Relaxed surfaces of Y2Si2O7 (P21/m)

Miller indices refer to the conventional cell with roughly a = 5.1 Å, b = 8.2 Å, c = 7.4 Å, beta = 108.8°. A slab's termination, or an adsorbate's site, needn't be the most stable one. Unless it was free, the lattice is the bulk crystal's, which may come from another functional.

A (001) slab with H2O added as an adsorbate (H2O29Si8Y8), relaxed in r2SCAN+rVV10 with the first 33 atoms held:
47
Lattice="5.0171 0 0 0 8.0554 0 0 0 28.6886" pbc="T T F"
O 1.249 4.654 6.545
O 1.249 7.429 6.545
Si 0.639 6.042 7.06
O 4.062 6.042 7.424
Y 2.815 4.176 7.988
Y 2.815 7.907 7.988
O 1.987 2.014 8.307
O 1.478 6.042 8.584
O 4.739 0.648 8.978
O 4.739 3.38 8.978
Si 0.573 2.014 9.096
Si 1.76 6.042 10.209
O 2.609 4.667 10.314
O 2.609 7.416 10.314
O 0.866 2.014 10.754
O 0.377 6.042 11.023
Y 4.48 0.081 11.353
Y 4.48 3.946 11.353
O 3.329 2.014 11.822
Si 1.764 2.014 12.175
O 1.179 0.678 12.858
O 1.179 3.35 12.858
O 3.838 4.706 13.33
O 3.838 7.377 13.33
Si 3.253 6.042 14.014
O 1.688 6.042 14.367
Y 0.537 4.109 14.836
Y 0.537 7.974 14.836
O 4.64 2.014 15.166
O 4.151 6.042 15.434
O 2.408 0.639 15.875
O 2.408 3.388 15.875
Si 3.257 2.014 15.979
Si 4.461 6.065 17.083
O 0.295 4.7 17.21
O 0.274 7.445 17.165
O 3.536 2.017 17.617
O 3.06 6.061 17.889
Y 2.162 0.112 18.235
Y 2.206 3.919 18.186
O 0.965 2.068 18.755
Si 4.393 2.063 19.103
O 3.865 0.642 19.681
O 3.75 3.411 19.665
H 4.998 7.776 19.926
O 0.884 7.247 19.951
H 1.192 7.254 20.862
